Relaxed structures from a DFT study of Zr(NMe2)4 adsorbed on fluorinated monoclinic ZrO2(-111), with 18.0 F per nm²

They can include metastable forms and reference structures, such as a clean host or a free molecule. Learned potentials proposed many of the starting structures, and made any amorphous part.

A slab (C8F48H24N4O48Zr37), relaxed in r2SCAN+rVV10 with the first 48 atoms held:
169
Lattice="11.9703 0 0 -4.9808 11.1149 0 0 0 35" pbc="T T F"
F 9.416 1.998 5.005
F 3.769 5.708 5.004
F -1.879 9.416 5
F 6.556 1.361 5.582
F 0.907 5.067 5.582
F 7.224 8.771 5.582
F 2.499 2.95 5.812
F 8.819 6.657 5.812
F 3.168 10.36 5.813
F -0.054 2.424 5.918
F 6.268 6.127 5.92
F 0.618 9.832 5.919
F 1.662 0.015 6.116
F 7.983 3.722 6.116
F 2.332 7.427 6.116
F 10.669 0.321 6.457
F 5.018 4.027 6.457
F -0.633 7.733 6.457
Zr 9.733 2.516 6.792
Zr 4.082 6.221 6.792
Zr -1.568 9.925 6.79
O 4.276 0.652 6.855
O -1.375 4.358 6.854
O 4.945 8.062 6.856
Zr 6.382 0.217 7.083
Zr 0.731 3.923 7.081
Zr 7.05 7.628 7.082
Zr 3.832 2.529 7.253
Zr -1.818 6.235 7.253
Zr 4.502 9.94 7.253
F 8.421 0.907 7.529
F 2.77 4.612 7.528
F -2.88 8.319 7.529
Zr 0.495 0.382 7.725
Zr 6.815 4.087 7.724
Zr 1.165 7.793 7.724
F 1.828 2.098 7.913
F 8.149 5.802 7.914
F 2.499 9.507 7.915
O 5.924 2.207 7.965
O 0.273 5.912 7.965
O 6.593 9.617 7.966
O -0.662 2.122 8.224
O 5.658 5.827 8.225
O 0.008 9.533 8.225
O 8.57 3.279 8.473
O 2.92 6.984 8.473
O -2.73 10.69 8.473
O 3.855 2.97 9.192
O -1.811 6.689 9.218
O 4.517 10.376 9.183
O 6.683 0.225 9.506
O 0.995 3.971 9.517
O 7.304 7.592 9.51
O 0.212 0.318 9.821
O 6.546 3.995 9.844
O 0.903 7.703 9.838
Zr 5.567 2.004 10.114
Zr 6.266 9.412 10.09
Zr -0.141 5.757 10.162
O 4.284 0.446 10.27
Zr -0.28 2.374 10.335
O -1.425 4.179 10.289
O 4.921 7.857 10.319
Zr 0.388 9.758 10.329
Zr 6.028 6.071 10.363
Zr 8.601 3.537 10.54
Zr 2.969 7.249 10.528
Zr -2.698 10.954 10.547
O 9.732 1.729 10.604
O 4.069 5.435 10.598
O -1.543 9.152 10.599
Zr 8.433 0.152 10.731
Zr 2.757 3.863 10.716
Zr -2.876 7.614 10.816
O 1.765 1.931 11.011
O 8.061 5.612 11.085
O 2.455 9.299 11.073
O -3.943 9.387 11.155
O 7.322 1.925 11.373
O 1.657 5.686 11.385
O 5.145 10.284 11.626
O 4.481 2.907 11.652
O -1.153 6.679 11.748
O -0.181 2.797 12.394
O 0.414 9.926 12.449
O 6.051 6.404 12.54
O 2.845 0.284 12.599
O 8.974 3.734 12.628
O 3.324 7.414 12.68
F 0.166 0.272 12.829
O 2.448 3.716 12.885
F 6.49 3.816 12.934
O 3.129 11.056 12.929
O -3.278 7.364 12.983
Zr 1.544 1.814 13.155
Zr 7.844 5.508 13.166
Zr 2.213 9.195 13.185
F 0.82 7.486 13.282
F 5.596 1.277 13.354
F 6.537 8.957 13.365
Zr 5.256 10.798 13.516
Zr 4.513 3.338 13.588
F -0.036 5.14 13.551
Zr 2.066 5.698 13.612
Zr 7.658 1.98 13.724
Zr -1.276 7.144 13.777
O 9.758 1.573 13.935
Zr -1.358 3.419 14.043
O 4.112 5.234 14.04
Zr -0.761 10.79 14.005
O -1.774 9.056 14.214
F -2.305 5.424 14.348
Zr 4.939 7.052 14.251
F 4.165 9.203 14.4
F 3.288 1.967 14.497
F 0.404 2.282 14.762
Zr -3.838 9.2 14.811
F 1.116 9.692 14.795
F 8.313 3.507 14.906
F 6.692 5.819 14.887
F 2.775 7.228 14.941
F -3.074 11.081 14.912
F 5.818 2.948 15.064
F 6.471 10.632 15.161
F 7.525 0.905 15.298
F 1.755 4.8 15.283
F -0.392 6.938 15.487
F -3.235 7.36 15.523
F 6.318 8.209 15.509
F 4.448 0.166 15.843
F -1.211 3.715 15.931
H 5.193 4.51 16.535
N 4.917 6.604 16.612
H 3.512 5.017 16.793
C 4.557 5.242 17.03
H -1.818 8.565 16.979
N -3.862 9.204 17.024
H 2.976 7.362 17.068
H 4.259 8.577 17.067
H 0.765 0.169 17.298
H 8.711 3.387 17.292
H 6.969 3.648 17.252
Zr 7.072 7.032 17.278
C 4.023 7.538 17.322
H -2.049 10.29 17.307
H -1.748 5.382 17.4
C -2.456 9.29 17.485
H 6.321 10.27 17.452
N 8.115 5.37 17.648
C -4.582 10.318 17.662
C 7.891 3.943 17.752
H 4.684 5.129 18.116
C -2.52 5.756 18.078
H -2.422 6.849 18.117
H 4.131 7.413 18.401
H -2.409 9.097 18.563
H -4.43 10.28 18.743
H 7.825 3.642 18.809
H -2.313 5.391 19.094
H 5.511 9.137 19.083
N 6.634 7.346 19.268
C 5.898 8.462 19.842
H 7.552 5.59 19.99
C 7.034 6.469 20.361
H 5.043 8.101 20.43
H 6.53 9.047 20.525
H 6.154 6.137 20.93
H 7.692 6.992 21.069

A slab (C8F48H24N4O48Zr37), relaxed in r2SCAN+rVV10 with the first 48 atoms held:
169
Lattice="11.9703 0 0 -4.9808 11.1149 0 0 0 35" pbc="T T F"
F 9.416 1.998 5.005
F 3.769 5.708 5.004
F -1.879 9.416 5
F 6.556 1.361 5.582
F 0.907 5.067 5.582
F 7.224 8.771 5.582
F 2.499 2.95 5.812
F 8.819 6.657 5.812
F 3.168 10.36 5.813
F -0.054 2.424 5.918
F 6.268 6.127 5.92
F 0.618 9.832 5.919
F 1.662 0.015 6.116
F 7.983 3.722 6.116
F 2.332 7.427 6.116
F 10.669 0.321 6.457
F 5.018 4.027 6.457
F -0.633 7.733 6.457
Zr 9.733 2.516 6.792
Zr 4.082 6.221 6.792
Zr -1.568 9.925 6.79
O 4.276 0.652 6.855
O -1.375 4.358 6.854
O 4.945 8.062 6.856
Zr 6.382 0.217 7.083
Zr 0.731 3.923 7.081
Zr 7.05 7.628 7.082
Zr 3.832 2.529 7.253
Zr -1.818 6.235 7.253
Zr 4.502 9.94 7.253
F 8.421 0.907 7.529
F 2.77 4.612 7.528
F -2.88 8.319 7.529
Zr 0.495 0.382 7.725
Zr 6.815 4.087 7.724
Zr 1.165 7.793 7.724
F 1.828 2.098 7.913
F 8.149 5.802 7.914
F 2.499 9.507 7.915
O 5.924 2.207 7.965
O 0.273 5.912 7.965
O 6.593 9.617 7.966
O -0.662 2.122 8.224
O 5.658 5.827 8.225
O 0.008 9.533 8.225
O 8.57 3.279 8.473
O 2.92 6.984 8.473
O -2.73 10.69 8.473
O 3.842 2.99 9.22
O -1.798 6.675 9.182
O 4.523 10.392 9.198
O 6.643 0.279 9.53
O 1.004 3.888 9.511
O 7.356 7.643 9.508
O 0.232 0.287 9.846
O 6.548 3.996 9.842
O 0.885 7.726 9.822
Zr -0.045 5.706 10.088
Zr 6.209 9.428 10.138
Zr 5.514 2.053 10.164
O 4.945 7.859 10.219
O 4.226 0.472 10.296
Zr -0.284 2.361 10.344
O -1.388 4.156 10.284
Zr 6.048 6.063 10.334
Zr 0.393 9.786 10.334
Zr 8.626 3.553 10.526
Zr 2.96 7.253 10.544
Zr -2.692 10.937 10.527
O 9.724 1.74 10.588
O 4.121 5.444 10.63
O -1.576 9.132 10.601
Zr 8.424 0.17 10.748
Zr -2.872 7.545 10.721
Zr 2.769 3.909 10.822
O 2.426 9.353 11.005
O 1.756 1.89 11.094
O 8.115 5.591 11.068
O 1.71 5.683 11.177
O 7.319 1.99 11.396
O -3.986 9.324 11.391
O -1.163 6.578 11.623
O 5.153 10.339 11.691
O 4.412 2.924 11.757
O 6.156 6.407 12.42
O 0.471 10.158 12.403
O -0.268 2.664 12.473
O 3.554 7.748 12.54
O 9.061 3.761 12.648
O -2.338 11.087 12.641
O 8.078 0.036 12.922
O -3.144 7.338 12.941
F 0.84 7.637 12.878
F 6.423 3.867 12.984
F 0.156 0.05 13.068
O 2.305 3.663 13.056
Zr 2.217 9.219 13.142
Zr 1.52 1.76 13.167
Zr 7.859 5.49 13.21
F 0.136 5.177 13.354
F 5.601 1.39 13.466
Zr -1.048 7.061 13.516
F 6.268 8.836 13.519
Zr 7.629 2.07 13.646
Zr -3.566 9.374 13.635
Zr 5.121 10.844 13.686
Zr 4.397 3.438 13.763
O 3.972 5.395 13.947
Zr 4.919 7.172 13.976
O -1.5 8.946 13.982
O 9.665 1.665 14.091
Zr -1.333 3.4 14.133
Zr -0.677 10.811 14.069
F 3.351 1.693 14.325
F -2.132 5.496 14.456
F 3.938 9.338 14.49
Zr 1.96 5.375 14.698
F 2.519 7.325 14.733
F 0.262 1.98 14.761
F 8.136 3.778 14.776
F 6.737 6.056 14.785
F 1.077 9.664 14.777
F -3.005 10.866 14.931
F 5.634 3.165 15.245
F 0.108 6.684 15.248
F 7.414 1.087 15.281
F 8.078 8.401 15.262
F 0.377 4.2 15.443
F 6.067 10.624 15.359
F 2.966 3.788 15.474
F 4.477 0.053 15.936
F 4.902 7.366 15.893
N 10.34 3.494 16.598
H 10.721 1.39 16.742
H -0.458 8.555 16.685
H -2.19 8.896 16.746
H 1.451 7.837 16.788
H 8.464 2.532 16.931
H 8.381 4.289 16.884
N 1.791 5.732 16.947
H 0.166 2.389 17.009
C -0.91 2.332 17.18
C 8.992 3.451 17.203
Zr -0.46 5.341 17.245
H 8.199 7.016 17.301
C -1.368 8.385 17.254
N -1.654 6.965 17.412
C 1.981 7.127 17.414
H 3.041 7.396 17.395
H 3.698 5.031 17.581
H 2.414 3.827 17.673
C 2.638 4.883 17.809
C -2.973 6.779 18.012
H -1.241 8.863 18.236
H 10.874 2.283 18.256
H 9.083 3.47 18.297
H 8.861 5.756 18.365
H 1.62 7.221 18.448
H 2.47 5.149 18.855
H -3.091 7.438 18.883
H 0.77 3.139 19.137
N -0.295 4.969 19.255
C 0.348 3.821 19.874
H -1.163 6.787 19.881
C -0.726 5.885 20.302
H -0.369 3.253 20.484
H 1.161 4.136 20.54
H 0.125 6.179 20.932
H -1.467 5.412 20.962

A slab (C8F48H24N4O48Zr37), relaxed in r2SCAN+rVV10 with the first 48 atoms held:
169
Lattice="11.9703 0 0 -4.9808 11.1149 0 0 0 35" pbc="T T F"
F 9.416 1.998 5.005
F 3.769 5.708 5.004
F -1.879 9.416 5
F 6.556 1.361 5.582
F 0.907 5.067 5.582
F 7.224 8.771 5.582
F 2.499 2.95 5.812
F 8.819 6.657 5.812
F 3.168 10.36 5.813
F -0.054 2.424 5.918
F 6.268 6.127 5.92
F 0.618 9.832 5.919
F 1.662 0.015 6.116
F 7.983 3.722 6.116
F 2.332 7.427 6.116
F 10.669 0.321 6.457
F 5.018 4.027 6.457
F -0.633 7.733 6.457
Zr 9.733 2.516 6.792
Zr 4.082 6.221 6.792
Zr -1.568 9.925 6.79
O 4.276 0.652 6.855
O -1.375 4.358 6.854
O 4.945 8.062 6.856
Zr 6.382 0.217 7.083
Zr 0.731 3.923 7.081
Zr 7.05 7.628 7.082
Zr 3.832 2.529 7.253
Zr -1.818 6.235 7.253
Zr 4.502 9.94 7.253
F 8.421 0.907 7.529
F 2.77 4.612 7.528
F -2.88 8.319 7.529
Zr 0.495 0.382 7.725
Zr 6.815 4.087 7.724
Zr 1.165 7.793 7.724
F 1.828 2.098 7.913
F 8.149 5.802 7.914
F 2.499 9.507 7.915
O 5.924 2.207 7.965
O 0.273 5.912 7.965
O 6.593 9.617 7.966
O -0.662 2.122 8.224
O 5.658 5.827 8.225
O 0.008 9.533 8.225
O 8.57 3.279 8.473
O 2.92 6.984 8.473
O -2.73 10.69 8.473
O 3.849 2.956 9.196
O -1.811 6.675 9.203
O 4.527 10.361 9.211
O 6.642 0.227 9.548
O 1.004 3.958 9.512
O 7.327 7.634 9.553
O 0.224 0.282 9.845
O 6.545 3.984 9.838
O 0.894 7.703 9.837
Zr 5.56 1.992 10.117
Zr -0.115 5.743 10.133
Zr 6.209 9.43 10.133
O 4.233 0.454 10.313
Zr -0.309 2.368 10.326
O -1.401 4.176 10.295
O 4.923 7.839 10.332
Zr 0.4 9.775 10.339
Zr 6.044 6.045 10.355
O 9.734 1.75 10.458
Zr 8.623 3.522 10.509
Zr 2.963 7.255 10.527
Zr -2.702 10.936 10.53
O 4.065 5.426 10.573
O -1.582 9.139 10.579
Zr 2.77 3.866 10.72
Zr -2.88 7.57 10.795
Zr 8.469 0.158 10.888
O 1.751 1.922 11.043
O 8.11 5.569 11.091
O 2.437 9.279 11.107
O 7.288 1.951 11.385
O 1.658 5.672 11.38
O -3.973 9.367 11.406
O 4.462 2.901 11.684
O -1.196 6.608 11.698
O 5.108 10.244 11.701
O 6.07 6.251 12.438
O 0.409 10.08 12.425
O -0.279 2.665 12.454
O 2.676 0.131 12.635
O 9.029 3.651 12.636
O 3.339 7.379 12.681
F 0.155 0.161 12.916
O 2.417 3.717 12.909
O -3.289 7.364 12.967
F 0.745 7.498 13.045
Zr 1.488 1.837 13.135
F 6.452 3.77 13.06
Zr 7.83 5.424 13.201
Zr 2.16 9.137 13.239
O 2.941 10.99 13.222
F 6.264 8.662 13.371
F 5.569 1.395 13.512
Zr 7.813 1.961 13.509
F -0.062 5.109 13.535
Zr 4.455 3.388 13.623
Zr 2.027 5.739 13.632
Zr 5.08 10.881 13.612
Zr -1.252 7.106 13.688
Zr -3.745 9.434 13.795
O -1.65 9.04 13.934
Zr -0.75 10.834 13.972
O 4.057 5.291 14.059
Zr 4.97 7.113 14.079
Zr -1.382 3.391 14.169
O 9.726 1.595 14.435
F 3.264 1.897 14.427
F -2.35 5.509 14.413
F 4.072 9.192 14.446
F 0.439 2.321 14.81
F 8.158 3.682 14.823
F 6.73 6.043 14.805
F 0.924 9.712 14.806
F 2.389 7.412 14.864
F 6.56 10.405 15.019
F -2.913 10.946 14.954
F 1.756 4.816 15.297
F 5.421 3.12 15.411
F -0.33 7.005 15.389
F 8.156 8.326 15.355
F 7.223 1.248 15.484
F 4.534 0.314 15.918
F -1.143 3.907 15.99
F 4.929 7.315 15.981
H 1.93 8.716 16.808
H 8.892 2.39 16.884
H 2.095 2.599 17.003
H 3.443 4.403 16.994
H 3.506 10.333 16.973
Zr 5.833 1.687 17.088
H 0.248 8.995 17.194
H 2.642 0.988 17.453
H 8.839 4.017 17.544
H 5.087 4.386 17.636
C 1.261 9.125 17.559
C 2.701 2.04 17.728
N 4.073 2.518 17.737
N 1.607 10.546 17.74
C 8.626 2.967 17.767
C 4.083 3.98 17.778
C 3.064 10.642 17.919
H -0.995 10.536 18.024
H 8.35 0.549 18.122
N 7.23 2.774 18.119
H 1.409 8.569 18.492
H 9.29 2.666 18.593
H 2.223 2.17 18.711
H 3.71 4.348 18.745
H 3.427 9.972 18.705
N 5.819 0.107 18.821
C -0.504 10.643 18.987
H 7.049 4.596 19.18
C 6.914 3.516 19.328
H -0.47 9.673 19.49
H 3.907 0.236 19.585
H 5.883 3.34 19.641
H 7.43 0.7 20.046
C 6.486 0.173 20.125
H 7.579 3.218 20.153
H 1.659 10.289 20.547
H 5.833 0.74 20.786

A slab (F48O48Zr36), relaxed in r2SCAN+rVV10 with the first 48 atoms held:
132
Lattice="11.9703 0 0 -4.9808 11.1149 0 0 0 28" pbc="T T F"
F 9.416 1.998 5.005
F 3.769 5.708 5.004
F -1.879 9.416 5
F 6.556 1.361 5.582
F 0.907 5.067 5.582
F 7.224 8.771 5.582
F 2.499 2.95 5.812
F 8.819 6.657 5.812
F 3.168 10.36 5.813
F -0.054 2.424 5.918
F 6.268 6.127 5.92
F 0.618 9.832 5.919
F 1.662 0.015 6.116
F 7.983 3.722 6.116
F 2.332 7.427 6.116
F 10.669 0.321 6.457
F 5.018 4.027 6.457
F -0.633 7.733 6.457
Zr 9.733 2.516 6.792
Zr 4.082 6.221 6.792
Zr -1.568 9.925 6.79
O 4.276 0.652 6.855
O -1.375 4.358 6.854
O 4.945 8.062 6.856
Zr 6.382 0.217 7.083
Zr 0.731 3.923 7.081
Zr 7.05 7.628 7.082
Zr 3.832 2.529 7.253
Zr -1.818 6.235 7.253
Zr 4.502 9.94 7.253
F 8.421 0.907 7.529
F 2.77 4.612 7.528
F -2.88 8.319 7.529
Zr 0.495 0.382 7.725
Zr 6.815 4.087 7.724
Zr 1.165 7.793 7.724
F 1.828 2.098 7.913
F 8.149 5.802 7.914
F 2.499 9.507 7.915
O 5.924 2.207 7.965
O 0.273 5.912 7.965
O 6.593 9.617 7.966
O -0.662 2.122 8.224
O 5.658 5.827 8.225
O 0.008 9.533 8.225
O 8.57 3.279 8.473
O 2.92 6.984 8.473
O -2.73 10.69 8.473
O 3.854 2.973 9.193
O -1.811 6.692 9.226
O 4.52 10.377 9.183
O 6.672 0.228 9.494
O 0.999 3.977 9.524
O 7.317 7.6 9.506
O 0.213 0.305 9.829
O 6.557 4.004 9.843
O 0.899 7.694 9.843
Zr 5.563 2.002 10.112
Zr 6.256 9.42 10.105
Zr -0.124 5.753 10.169
O 4.277 0.444 10.271
Zr -0.278 2.374 10.337
O -1.412 4.186 10.303
Zr 6.045 6.064 10.33
O 4.924 7.864 10.324
Zr 0.387 9.762 10.324
Zr 8.608 3.539 10.545
Zr 2.969 7.241 10.525
O 9.728 1.743 10.575
O 4.071 5.438 10.576
O -1.555 9.138 10.57
Zr -2.698 10.945 10.551
Zr 8.43 0.175 10.724
Zr 2.762 3.865 10.735
Zr -2.874 7.606 10.809
O 1.757 1.926 11.006
O 2.459 9.308 11.047
O 8.096 5.622 11.113
O -3.947 9.363 11.203
O 7.32 1.935 11.351
O 1.667 5.682 11.402
O 5.14 10.346 11.633
O 4.472 2.895 11.656
O -1.196 6.667 11.777
O -0.219 2.713 12.406
O 6.069 6.364 12.431
O 0.395 9.905 12.418
O 2.819 0.267 12.588
O 9.002 3.734 12.647
O 3.332 7.449 12.683
F 0.173 0.164 12.915
O 2.426 3.68 12.901
F 6.49 3.765 12.916
O 3.104 11.084 12.91
Zr 1.516 1.783 13.15
Zr 2.192 9.234 13.147
Zr 7.842 5.415 13.204
O 8.591 7.362 13.2
F 6.32 8.801 13.224
F 5.57 1.218 13.345
F 0.897 7.444 13.32
Zr 4.502 3.274 13.6
F -0.023 5.077 13.559
Zr 5.22 10.787 13.555
Zr 2.119 5.654 13.697
Zr 7.614 1.944 13.799
Zr -1.204 7.083 13.796
O 4.167 5.194 13.899
O 9.731 1.542 14.011
Zr 5.011 7.069 14.016
Zr -0.813 10.745 14.039
Zr -1.367 3.385 14.103
O -1.737 8.968 14.069
F -2.341 5.461 14.435
F 4.087 9.226 14.388
F 3.254 1.895 14.503
Zr -3.9 9.002 14.559
F 0.379 2.209 14.772
F 6.582 5.676 14.78
F 1.082 9.672 14.763
F 8.323 3.494 14.929
F -3.081 10.845 14.88
F 5.856 2.874 15.038
F 3.086 7.033 15.069
F 6.483 10.376 15.145
F 7.488 0.819 15.316
F 1.829 4.696 15.309
F 6.239 7.937 15.411
F -0.267 6.873 15.456
F 4.392 0.09 15.863
F -1.167 3.759 15.943
F -3.265 8.027 16.033

The free adsorbate (C8H24N4Zr), relaxed in r2SCAN+rVV10:
37
C8H24N4Zr
Zr 0.012 0.012 -0.008
C -0.17 1.224 2.945
N -0.215 0.1 2.04
C -0.365 -1.158 2.74
H -1.092 1.305 3.54
H 0.666 1.144 3.656
H -0.046 2.157 2.391
H 0.452 -1.332 3.458
H -0.362 -1.998 2.036
H -1.31 -1.206 3.304
C -2.031 -0.11 -2.267
N -1.796 -0.453 -0.88
C -2.97 -1.019 -0.255
H -2.291 -0.995 -2.867
H -2.855 0.612 -2.38
H -1.136 0.338 -2.712
H -2.771 -1.258 0.792
H -3.292 -1.943 -0.758
H -3.823 -0.324 -0.281
C 1.928 2.206 -1.387
N 0.711 1.806 -0.726
C -0.246 2.888 -0.617
H 2.618 1.362 -1.454
H 2.437 3.019 -0.847
H 1.739 2.568 -2.41
H -1.171 2.542 -0.136
H 0.14 3.723 -0.013
H -0.527 3.294 -1.601
C 2.595 -1.441 0.233
N 1.351 -1.465 -0.508
C 1.266 -2.593 -1.404
H 2.622 -0.586 0.921
H 2.735 -2.35 0.839
H 3.468 -1.352 -0.432
H 0.314 -2.582 -1.937
H 2.074 -2.58 -2.15
H 1.341 -3.551 -0.866
